Relaxed structures from a DFT study of Cl at the asymmetric 61.9° grain boundary (1 -5 5)/(-7 -1 1) (Σ17) in fluorite CoSi2

They can include metastable forms and reference structures, such as a clean host or a free molecule. Learned potentials proposed many of the starting structures, and made any amorphous part.

The guest in the perfect crystal (ClCo48Si96), relaxed in r2SCAN:
145
Lattice="13.0204 0 0 -4.3401 12.2757 0 -4.3401 -6.1379 11.276" pbc="T T T"
Co 6.494 0.033 0.012
Co 13.004 -0.005 0.014
Si 8.675 0.776 0.003
Co 8.663 3.072 0.003
Si 10.849 3.814 0.033
Si 8.69 5.369 0.003
Si -2.167 8.42 0.012
Si 4.348 8.528 0.003
Co 0.019 9.163 0.022
Co 6.521 9.23 0.007
Si 2.182 9.985 0.014
Si 8.68 9.954 0.005
Si 0.059 11.426 0.027
Si 6.496 11.519 0.009
Si 2.118 0.058 0.066
Si -0.034 2.332 0.1
Co 2.068 3.521 0.314
Co 1.142 6.011 1.821
Si 7.573 -0.764 1.886
Co 3.233 -0.06 1.944
Co 9.742 -0.012 1.883
Si -1.112 0.745 1.899
Si 5.387 0.78 1.883
Si 9.707 2.284 1.888
Co 5.358 3.098 1.869
Si 7.563 3.838 1.878
Si -1.099 5.351 1.883
Si 5.436 5.416 1.871
Co 7.609 6.137 1.876
Si -3.246 6.89 1.873
Si 3.287 6.929 1.877
Si 1.102 8.37 1.886
Si 7.596 8.436 1.882
Co -3.253 9.185 1.89
Co 3.242 9.213 1.893
Si -1.065 9.914 1.907
Si 5.418 9.974 1.883
Si 1.011 -0.825 2
Co -1.169 3.036 1.963
Si 3.223 2.301 2.099
Si 0.936 3.774 2.145
Si 6.473 2.308 3.749
Si 8.682 5.367 3.749
Co -2.158 6.133 3.749
Co 4.334 6.13 3.748
Si 0.028 6.859 3.725
Si 6.507 6.901 3.745
Co 6.501 9.195 3.745
Si 4.345 -0.815 3.792
Si 10.829 -0.782 3.757
Co -0.033 -0.015 3.792
Co 6.487 0.006 3.755
Si 2.152 0.734 3.809
Si 8.654 0.768 3.75
Si -0.047 2.258 3.834
Co 8.639 3.066 3.757
Si -2.221 3.842 3.804
Si 4.317 3.836 3.802
Si 2.181 5.354 3.796
Si -2.158 8.423 3.761
Si 4.335 8.437 3.764
Co 0.027 9.146 3.761
Si -4.354 9.946 3.773
Si 2.172 9.976 3.766
Co 2.129 3.04 3.908
Co 7.605 -3.068 5.643
Si 3.283 -2.32 5.633
Si 9.765 -2.297 5.617
Si 1.102 -0.76 5.634
Si 7.588 -0.771 5.63
Co 9.752 -0.001 5.614
Si 5.428 0.765 5.643
Si -3.275 2.295 5.623
Si 7.582 3.834 5.628
Si -1.077 5.376 5.63
Si 5.415 5.363 5.624
Co 1.09 6.143 5.635
Co 7.594 6.134 5.613
Si -3.247 6.909 5.621
Si 3.258 6.911 5.631
Si -5.423 8.437 5.607
Si 1.108 8.432 5.648
Co -3.239 9.208 5.629
Co 3.269 -0.022 5.664
Si -1.113 0.778 5.65
Si 3.273 2.276 5.707
Co -1.114 3.078 5.664
Co 5.425 3.067 5.653
Si 1.05 3.856 5.713
Si 0.047 -2.18 7.436
Si -4.293 5.339 7.44
Si 2.231 -3.829 7.487
Si 8.686 -3.824 7.529
Co -2.167 -3.051 7.494
Co 4.389 -3.063 7.52
Si 6.55 -2.304 7.538
Si 4.364 -0.771 7.528
Si -2.163 -0.748 7.485
Co 6.525 -0.009 7.515
Co 0.01 0.051 7.503
Si -4.349 0.781 7.474
Si 2.189 0.782 7.525
Si 0.004 2.341 7.527
Si 6.511 2.288 7.516
Co -4.338 3.068 7.499
Si 4.338 3.831 7.519
Si -2.172 3.852 7.521
Si 2.166 5.383 7.527
Co -2.141 6.147 7.497
Co 4.325 6.149 7.51
Si -6.551 6.855 7.453
Si 0.025 6.915 7.514
Co 2.174 3.082 7.554
Si -0.751 -3.993 8.783
Co 1.132 -3.019 9.34
Co -3.234 0.084 9.328
Si -1.05 0.851 9.348
Si 5.385 5.328 9.331
Co -5.374 6.008 9.316
Si 5.454 -3.816 9.413
Co 7.653 -3.058 9.442
Si 3.295 -2.283 9.385
Si -3.233 -2.203 9.399
Si 7.631 -0.751 9.388
Si 1.122 -0.719 9.366
Co 3.29 0.015 9.394
Si 5.455 0.76 9.395
Si -3.238 2.347 9.386
Si 3.265 2.31 9.409
Co -1.081 3.133 9.402
Co 5.434 3.055 9.402
Si -5.404 3.743 9.393
Si 1.098 3.868 9.411
Si -1.066 5.407 9.403
Co 1.095 6.166 9.404
Si -3.163 6.882 9.37
Si 3.266 6.918 9.406
Cl -1.389 -4.245 10.764
Si -2.083 -0.503 11.152
Co 0.072 0.137 11.237
Si 2.138 -3.805 11.27
Si 0.105 -2.104 11.263
Co -6.492 -0.024 11.273
Si -4.334 0.752 11.258
Si 2.237 0.805 11.272

The guest in the perfect crystal (ClCo48Si96), relaxed in r2SCAN:
145
Lattice="13.0204 0 0 -4.3401 12.2757 0 -4.3401 -6.1379 11.276" pbc="T T T"
Co 2.086 3.136 0.022
Si 2.154 5.41 0.005
Co 4.339 6.111 0.004
Si 6.51 6.89 -0.001
Si -2.174 8.433 0.001
Si 4.371 8.398 0.006
Co 6.511 9.193 0.007
Si 2.318 9.857 0.042
Si 8.676 9.971 0
Si 6.479 11.492 0.005
Co 8.628 12.267 0.008
Si 1.681 1.061 0.546
Si 1.033 -0.826 1.948
Si 7.613 -0.795 1.9
Co 9.76 -0.007 1.892
Si -1.121 0.772 1.909
Si 9.737 2.297 1.877
Co 5.405 3.039 1.879
Co -1.123 3.081 1.885
Si 7.577 3.828 1.872
Si 1.04 3.887 1.931
Si 5.424 5.349 1.881
Si -1.095 5.384 1.871
Co 7.589 6.127 1.874
Co 1.078 6.162 1.892
Si -3.263 6.904 1.868
Si 3.264 6.884 1.887
Si 1.089 8.445 1.893
Si 7.601 8.427 1.878
Co -3.25 9.2 1.876
Co 3.283 9.174 1.916
Si -1.065 9.995 1.88
Si 5.439 9.968 1.882
Co 3.197 0.088 2.049
Si 5.532 0.743 1.964
Si 3.211 2.461 2.001
Si 8.686 5.368 3.74
Co -2.168 6.146 3.739
Si 6.513 6.906 3.742
Si -2.158 8.448 3.746
Co 6.52 9.204 3.749
Si 4.356 -0.762 3.792
Si 10.844 -0.774 3.767
Co -0.018 0.005 3.784
Co 6.547 -0.02 3.807
Si 8.691 0.773 3.764
Si -0.019 2.312 3.761
Si 6.509 2.293 3.771
Co 2.135 3.125 3.828
Co 8.668 3.072 3.75
Si -2.186 3.846 3.768
Si 4.344 3.849 3.788
Si 2.172 5.405 3.769
Co 4.355 6.128 3.762
Si -0.001 6.922 3.764
Si 4.358 8.423 3.783
Co 0.007 9.22 3.766
Si -4.346 9.971 3.768
Si 2.179 9.968 3.763
Si 2.127 0.819 3.862
Si 3.252 -2.287 5.634
Si 9.753 -2.29 5.603
Si 1.086 -0.768 5.649
Co -3.253 0.006 5.637
Si 5.425 0.773 5.647
Si -3.251 2.299 5.618
Co -1.087 3.067 5.638
Co 5.428 3.072 5.646
Si 7.595 3.838 5.625
Si -1.056 5.363 5.59
Si 5.439 5.372 5.64
Co 7.605 6.144 5.608
Co 1.101 6.159 5.637
Si -3.242 6.915 5.608
Si 3.268 6.91 5.631
Si -5.42 8.44 5.626
Si 1.085 8.451 5.643
Co -3.252 9.211 5.627
Co 3.253 9.204 5.637
Si 7.608 -0.776 5.67
Co 3.257 0.011 5.667
Si -1.091 0.773 5.656
Si 3.258 2.316 5.666
Si 1.07 3.861 5.685
Si -4.277 5.347 7.413
Co -2.105 6.124 7.446
Si 2.181 -3.831 7.485
Si 8.67 -3.832 7.51
Co 4.328 -3.058 7.512
Co -2.201 -3.039 7.465
Si -0.008 -2.301 7.502
Si 6.491 -2.288 7.491
Si -2.171 -0.755 7.509
Si 4.339 -0.765 7.532
Co 0.006 -0.008 7.523
Co 6.503 0.009 7.525
Si -4.344 0.761 7.506
Si 2.167 0.774 7.534
Si 0.014 2.291 7.507
Si 6.505 2.294 7.508
Co -4.331 3.054 7.491
Co 2.179 3.074 7.536
Si -2.155 3.823 7.514
Si 4.347 3.852 7.529
Si 2.187 5.374 7.51
Co 4.352 6.149 7.509
Si -6.51 6.925 7.482
Si 0.033 6.92 7.505
Co -5.323 6.112 9.225
Si -1.144 -3.745 9.308
Si -5.461 3.768 9.328
Si -1.021 5.344 9.342
Si -3.092 6.919 9.273
Si 5.402 -3.837 9.388
Co 1.064 -3.096 9.392
Co 7.555 -3.053 9.358
Si -3.286 -2.292 9.373
Si 3.236 -2.307 9.392
Si 1.082 -0.788 9.401
Si 7.582 -0.758 9.392
Co -3.261 -0.006 9.382
Co 3.247 -0.009 9.4
Si -1.08 0.741 9.397
Si 5.413 0.771 9.397
Si -3.24 2.27 9.367
Si 3.255 2.292 9.406
Co -1.061 3.038 9.389
Co 5.417 3.072 9.402
Si 1.102 3.832 9.402
Si 5.436 5.395 9.396
Co 1.11 6.139 9.382
Si 3.261 6.912 9.383
Si -3.903 5.009 10.733
Si -4.502 -3.737 11.231
Cl -0.704 -5.595 11.274
Si 4.382 -5.371 11.269
Si 2.155 -3.875 11.275
Co 4.315 -3.079 11.269
Si -0.03 -2.328 11.272
Si 6.462 -2.285 11.267
Si 4.324 -0.774 11.275
Co 6.497 -0.004 11.268
Si -4.345 0.735 11.269
Co -4.332 3.018 11.269
Co -2.079 6.08 11.25

The guest in the perfect crystal (ClCo48Si96), relaxed in r2SCAN:
145
Lattice="13.0204 0 0 -4.3401 12.2757 0 -4.3401 -6.1379 11.276" pbc="T T T"
Co 6.551 0.013 0.002
Si 2.105 0.649 0.002
Si 8.773 0.746 0.001
Cl 4.35 2.219 0
Si 6.832 2.246 0.005
Si 0.07 2.298 0.003
Co 2.319 3.024 0.004
Co 8.82 3.095 0.003
Si 10.946 3.855 0.001
Si 4.34 4.349 0.002
Si 2.148 5.422 0.004
Si 8.716 5.376 0.003
Co -2.144 6.15 0.003
Co 4.339 6.408 0.002
Si 0.005 6.926 0
Si 6.547 6.951 0
Si -2.171 8.448 0.004
Si 4.331 8.621 0.004
Co -0.001 9.218 0.002
Co 6.524 9.234 0.001
Si 2.16 9.993 0
Si 8.696 9.965 0.001
Si -0.001 11.507 0.005
Si 6.517 11.514 0.004
Co 8.664 12.262 0.002
Co 5.363 3.021 1.765
Si 1.066 -0.791 1.903
Si 7.616 -0.755 1.901
Co 3.239 -0.012 1.921
Co 9.785 0.008 1.897
Si -1.064 0.76 1.891
Si 9.824 2.303 1.895
Co -1.013 3.064 1.88
Si 1.13 3.838 1.891
Si 7.599 3.832 1.852
Si -1.077 5.371 1.885
Si 5.437 5.414 1.898
Co 1.096 6.129 1.881
Co 7.592 6.118 1.865
Si -3.254 6.9 1.877
Si 3.236 6.957 1.911
Si 1.075 8.447 1.89
Si 7.597 8.431 1.878
Co -3.26 9.195 1.891
Co 3.241 9.244 1.9
Si -1.092 9.961 1.891
Si 5.433 9.991 1.887
Si 5.464 0.653 1.956
Si 3.106 2.225 2.15
Si 6.489 2.298 3.717
Co 8.658 3.062 3.724
Si -2.17 3.822 3.746
Si 4.324 3.827 3.74
Si 8.685 5.36 3.743
Co -2.174 6.126 3.748
Co 4.334 6.117 3.746
Si 6.51 6.903 3.749
Co 6.501 9.192 3.74
Si 4.333 -0.793 3.799
Si 10.847 -0.779 3.773
Co -0.012 -0.025 3.78
Co 6.519 -0.015 3.798
Si 2.132 0.724 3.84
Si 8.68 0.764 3.757
Si -0.02 2.277 3.792
Si 2.155 5.369 3.78
Si -0.006 6.899 3.76
Si -2.186 8.429 3.779
Si 4.326 8.432 3.764
Co -0.016 9.193 3.775
Si -4.343 9.951 3.777
Si 2.15 9.969 3.777
Co 2.117 3.08 3.866
Si 9.725 -2.292 5.581
Co 9.752 0.004 5.635
Si -3.279 2.298 5.622
Co 5.415 3.05 5.598
Co -1.113 3.052 5.643
Si 7.587 3.814 5.617
Si 5.414 5.348 5.62
Si -1.089 5.355 5.619
Co 1.072 6.142 5.645
Co 7.591 6.113 5.607
Si -3.262 6.889 5.624
Si 3.245 6.894 5.626
Si -5.432 8.418 5.604
Co 3.226 9.19 5.638
Co 1.073 -3.088 5.681
Si 3.245 -2.324 5.662
Si 1.074 -0.79 5.663
Si 7.591 -0.782 5.665
Co 3.252 -0.026 5.675
Si 5.419 0.749 5.655
Si -1.096 0.755 5.651
Si 3.25 2.277 5.677
Si 1.044 3.847 5.696
Si 1.06 8.436 5.661
Co -2.224 -3.06 7.414
Si -6.548 6.861 7.439
Si 8.66 -3.861 7.492
Si -0.018 -2.312 7.536
Si 6.51 -2.316 7.533
Si -2.186 -0.77 7.503
Si 4.346 -0.78 7.539
Co -0.008 -0.021 7.533
Co 6.507 -0.014 7.533
Si -4.345 0.76 7.518
Si 2.167 0.763 7.528
Si -0.013 2.293 7.519
Si 6.495 2.29 7.504
Co -4.356 3.054 7.506
Co 2.162 3.053 7.538
Si -2.191 3.83 7.501
Si 4.339 3.812 7.501
Si -4.349 5.344 7.484
Si 2.167 5.357 7.51
Co -2.162 6.122 7.482
Co 4.328 6.112 7.5
Si -0.003 6.901 7.52
Si 2.147 -3.841 7.564
Co 4.316 -3.079 7.558
Si -1.237 -3.915 9.132
Si -3.218 6.789 9.322
Si 5.485 -3.835 9.39
Co 7.666 -3.075 9.401
Si -3.211 -2.301 9.386
Si 3.258 -2.307 9.427
Si 7.604 -0.768 9.399
Si 1.096 -0.724 9.383
Co -3.244 -0.01 9.4
Co 3.252 -0.021 9.413
Si -1.105 0.818 9.365
Si 5.427 0.759 9.402
Si -3.265 2.308 9.393
Si 3.257 2.292 9.405
Co -1.099 3.105 9.38
Co 5.421 3.056 9.39
Si -5.431 3.821 9.386
Si 1.092 3.851 9.389
Si 5.404 5.345 9.38
Si -1.066 5.381 9.383
Co -5.442 6.123 9.362
Co 1.104 6.143 9.383
Si 3.275 6.897 9.387
Co 1.022 -3.12 9.514
